Relaxed structures: R-3m KHoS2(10-14) on F-43m GaAs(110)

2 cells of KHoS2(10-14) on 3 of GaAs(110), with [1-210] along [1-10]; the film is strained by −0.1% and −1.6% in the plane and +0.6% along its normal. The learned potential PET-MAD placed the film on the substrate, for up to three pairs of terminations. DFT then relaxed up to 6 Å on each side of the interface, with the rest of the substrate held and the rest of the film rigid, and the same atoms of each slab alone.

The interface (36 As, 36 Ga, 14 Ho, 14 K and 28 S atoms), relaxed in r2SCAN+rVV10:
128
Lattice="3.9949 0 0 0 16.9491 0 0 0 57.6" pbc="T T F"
As 3.987 1.229 7.289
As 3.987 6.878 7.289
As 3.987 12.528 7.289
Ga 1.99 2.421 7.958
Ga 1.99 8.071 7.958
Ga 1.99 13.72 7.958
Ga 3.994 0.015 9.443
Ga 3.994 5.665 9.443
Ga 3.994 11.314 9.443
As 1.995 4.246 9.542
As 1.995 9.896 9.542
As 1.995 15.546 9.542
As 3.994 1.387 11.508
Ga 1.997 2.811 11.54
As 3.994 7.037 11.508
Ga 1.997 8.46 11.54
As 3.994 12.687 11.508
Ga 1.997 14.11 11.54
Ga 0 0 13.522
As 1.998 4.237 13.522
Ga 0 5.65 13.522
As 1.998 9.887 13.522
Ga 0 11.299 13.522
As 1.998 15.537 13.522
As 0 1.412 15.519
Ga 1.998 2.825 15.519
As 0 7.062 15.519
Ga 1.998 8.475 15.519
As 0 12.712 15.519
Ga 1.998 14.124 15.519
Ga 0 0 17.517
As 1.998 4.237 17.517
Ga 0 5.65 17.517
As 1.998 9.887 17.517
Ga 0 11.299 17.517
As 1.998 15.537 17.517
As 0 1.412 19.514
Ga 1.998 2.825 19.514
As 0 7.062 19.514
Ga 1.998 8.475 19.514
As 0 12.712 19.514
Ga 1.998 14.124 19.514
Ga 0 0 21.512
As 1.998 4.237 21.512
Ga 0 5.65 21.512
As 1.998 9.887 21.512
Ga 0 11.299 21.512
As 1.998 15.537 21.512
As 0 1.412 23.509
Ga 1.998 2.825 23.509
As 0 7.062 23.509
Ga 1.998 8.475 23.509
As 0 12.712 23.509
Ga 1.998 14.124 23.509
Ga 0.001 5.582 25.4
As 1.998 4.22 25.457
As 1.997 9.983 25.46
Ga 0 16.91 25.53
Ga 0 11.4 25.623
As 1.997 15.463 25.587
As 3.994 7.095 27.278
Ga 1.997 8.448 27.307
As 0 1.468 27.474
Ga 1.998 2.846 27.463
Ga 1.997 14.142 27.721
As 3.994 12.652 27.832
Ga 3.994 5.395 28.923
Ga 0.001 0.141 29.51
As 1.997 4.204 29.493
As 1.999 9.38 29.494
Ga 0.001 10.719 29.593
As 1.998 15.661 29.657
S 0.002 1.508 31.52
K 2 12.986 31.765
S 0.003 10.646 32.106
Ho 2.001 8.705 32.374
Ho 1.999 16.776 32.357
K 2.009 4.259 32.509
S 0.004 6.862 32.546
S 0.002 15.034 32.775
S 2 0.276 35.046
S 2.001 8.755 35.091
K 0.004 11.208 35.239
Ho 0.004 6.903 35.31
K 0.003 2.594 35.392
Ho 0.003 15.315 35.38
S 2.001 5.023 35.531
S 2.001 13.503 35.601
S 0.004 6.958 38.079
S 0.004 15.433 38.079
K 2.001 0.837 38.285
Ho 2.001 5.074 38.285
K 2.001 9.311 38.285
Ho 2.001 13.549 38.285
S 0.002 3.188 38.494
S 0.002 11.663 38.494
S 2.001 5.132 41.022
S 2.001 13.606 41.022
Ho 0.003 3.247 41.227
K 0.003 7.485 41.228
Ho 0.003 11.722 41.227
K 0.003 15.959 41.228
S 2 1.362 41.436
S 2 9.836 41.436
S 0.004 3.305 43.964
S 0.004 11.779 43.964
Ho 2.001 1.421 44.17
K 2.001 5.658 44.17
Ho 2.001 9.895 44.17
K 2.001 14.132 44.17
S 0.002 8.01 44.379
S 0.002 16.484 44.379
S 2.002 1.439 46.95
S 2.002 9.913 46.95
K 0.005 3.777 47.145
Ho 0.003 8.074 47.146
K 0.005 12.252 47.145
Ho 0.003 16.548 47.146
S 2 6.17 47.23
S 2 14.644 47.23
Ho 2 6.064 49.876
S 0.005 7.973 49.901
Ho 2 14.539 49.876
S 0.005 16.447 49.901
K 2.006 1.916 50.278
S 0.004 4.335 50.271
K 2.006 10.39 50.278
S 0.004 12.809 50.271

The strained slab of R-3m KHoS2(10-14) alone (14 Ho, 14 K and 28 S atoms), relaxed in r2SCAN+rVV10:
56
Lattice="3.9949 0 0 0 16.9491 0 0 0 32" pbc="T T F"
S 0.005 2.091 6.988
K 2.003 4.538 6.97
S 0.005 10.565 6.987
K 2.003 13.012 6.966
Ho 2.002 0.374 7.4
S 0.005 6.961 7.367
Ho 2.002 8.849 7.399
S 0.005 15.436 7.367
S 2.002 0.277 10.011
S 2.002 8.752 10.011
K 0.004 2.683 10.111
Ho 0.005 6.861 10.108
K 0.005 11.159 10.109
Ho 0.005 15.336 10.108
S 2.002 5.037 10.301
S 2.002 13.512 10.301
S 0.005 6.937 12.855
S 0.005 15.412 12.855
K 2.002 0.816 13.062
Ho 2.002 5.053 13.061
K 2.002 9.29 13.062
Ho 2.002 13.528 13.061
S 0.004 3.167 13.27
S 0.004 11.642 13.27
S 2.003 5.111 15.798
S 2.003 13.585 15.798
Ho 0.004 3.226 16.004
K 0.005 7.464 16.004
Ho 0.004 11.701 16.004
K 0.005 15.938 16.004
S 2.001 1.341 16.213
S 2.001 9.815 16.213
S 0.005 3.284 18.74
S 0.005 11.758 18.74
Ho 2.002 1.4 18.946
K 2.002 5.637 18.947
Ho 2.002 9.874 18.946
K 2.002 14.111 18.947
S 0.004 7.989 19.155
S 0.004 16.463 19.155
S 2.003 1.418 21.726
S 2.003 9.892 21.726
K 0.007 3.756 21.922
Ho 0.004 8.053 21.922
K 0.007 12.231 21.922
Ho 0.004 16.527 21.922
S 2.001 6.149 22.006
S 2.001 14.623 22.006
Ho 2.001 6.043 24.653
S 0.007 7.952 24.677
Ho 2.001 14.518 24.653
S 0.007 16.426 24.677
S 0.006 4.314 25.048
S 0.006 12.789 25.048
K 2.007 1.895 25.054
K 2.007 10.369 25.054
